Relaxed structures: Fm-3m AgCl(100) on Cmc21 Bi2SiO5(100)

2 cells of AgCl(100) on 1 of Bi2SiO5(100), with [010] along [001]; the film is strained by −0.6% and −3.5% in the plane and +2.3% along its normal. The learned potential PET-MAD placed the film on the substrate, for up to three pairs of terminations. DFT then relaxed up to 6 Å on each side of the interface, with the rest of the substrate held and the rest of the film rigid, and the same atoms of each slab alone.

The interface (16 Ag, 12 Bi, 16 Cl, 30 O and 6 Si atoms), relaxed in r2SCAN+rVV10:
80
Lattice="5.3101 0 0 0 5.467 0 0 0 57.6" pbc="T T F"
O 4.332 0.545 6.719
O 1.677 4.925 6.719
Bi 2.576 0.997 7.707
Bi 5.229 4.471 7.706
O 0.497 0.622 9.143
O 3.154 4.851 9.146
O 4.14 2.574 10.05
O 1.484 2.9 10.05
Si 0.269 1.761 10.261
Si 2.924 3.71 10.262
O 0.339 1.185 11.768
O 2.995 4.289 11.765
Bi 2.676 1.211 12.78
Bi 0.021 4.256 12.78
O 4.106 0.052 14.063
O 1.451 2.681 14.075
O 4.106 2.786 14.075
O 1.451 5.415 14.063
Bi 0.021 1.523 15.358
Bi 2.676 3.944 15.358
O 3.047 1.783 16.463
O 0.392 3.684 16.463
O 1.522 0.13 17.853
Si 2.939 0.979 17.853
Si 0.284 4.488 17.853
O 4.177 5.337 17.853
O 3.047 1.783 19.242
O 0.392 3.684 19.242
Bi 0.021 1.523 20.348
Bi 2.676 3.944 20.348
O 4.106 0.052 21.642
O 1.451 2.681 21.63
O 4.106 2.786 21.63
O 1.451 5.415 21.642
Bi 2.676 1.211 22.925
Bi 0.021 4.256 22.925
O 0.308 1.205 23.905
O 2.97 4.266 23.92
Si 0.252 1.749 25.424
Si 2.911 3.71 25.434
O 4.131 2.571 25.662
O 1.476 2.882 25.655
O 0.505 0.58 26.507
O 3.159 4.857 26.54
Bi 2.478 1.08 27.965
Bi 5.136 4.455 28.002
O 4.355 0.695 28.844
O 1.691 4.881 28.888
Cl 2.043 1.885 30.803
Ag 4.787 1.209 31.106
Cl 4.651 3.954 31.072
Ag 2.043 4.677 31.234
Ag 1.757 1.184 33.549
Cl 4.418 1.146 33.814
Cl 1.811 3.924 33.843
Ag 4.466 3.864 33.836
Cl 1.788 1.191 36.612
Ag 4.443 1.191 36.612
Ag 1.788 3.924 36.612
Cl 4.443 3.924 36.612
Ag 1.788 1.191 39.426
Cl 4.443 1.191 39.426
Cl 1.788 3.924 39.426
Ag 4.443 3.924 39.426
Cl 1.788 1.191 42.24
Ag 4.443 1.191 42.24
Ag 1.788 3.924 42.24
Cl 4.443 3.924 42.24
Ag 1.788 1.191 45.055
Cl 4.443 1.191 45.055
Cl 1.788 3.924 45.055
Ag 4.443 3.924 45.055
Cl 1.811 1.209 47.816
Cl 4.466 3.942 47.816
Ag 4.463 1.204 47.988
Ag 1.808 3.938 47.988
Ag 1.803 1.21 50.543
Ag 4.458 3.943 50.543
Cl 4.46 1.214 50.813
Cl 1.805 3.948 50.813

The strained slab of Fm-3m AgCl(100) alone (16 Ag and 16 Cl atoms), relaxed in r2SCAN+rVV10:
32
Lattice="5.3101 0 0 0 5.467 0 0 0 33.6" pbc="T T F"
Cl 2.367 1.806 6.836
Cl 5.021 4.541 6.841
Ag 5.057 1.863 7.263
Ag 2.4 4.595 7.258
Ag 1.786 1.187 9.566
Ag 4.446 3.918 9.575
Cl 4.449 1.192 9.842
Cl 1.797 3.927 9.841
Cl 1.795 1.2 12.593
Ag 4.45 1.2 12.593
Ag 1.795 3.933 12.593
Cl 4.45 3.933 12.593
Ag 1.795 1.2 15.407
Cl 4.45 1.2 15.407
Cl 1.795 3.933 15.407
Ag 4.45 3.933 15.407
Cl 1.795 1.2 18.221
Ag 4.45 1.2 18.221
Ag 1.795 3.933 18.221
Cl 4.45 3.933 18.221
Ag 1.795 1.2 21.035
Cl 4.45 1.2 21.035
Cl 1.795 3.933 21.035
Ag 4.45 3.933 21.035
Cl 1.818 1.218 23.796
Cl 4.473 3.952 23.796
Ag 4.471 1.213 23.969
Ag 1.815 3.947 23.969
Ag 1.81 1.219 26.523
Ag 4.465 3.952 26.523
Cl 4.467 1.224 26.794
Cl 1.812 3.957 26.794
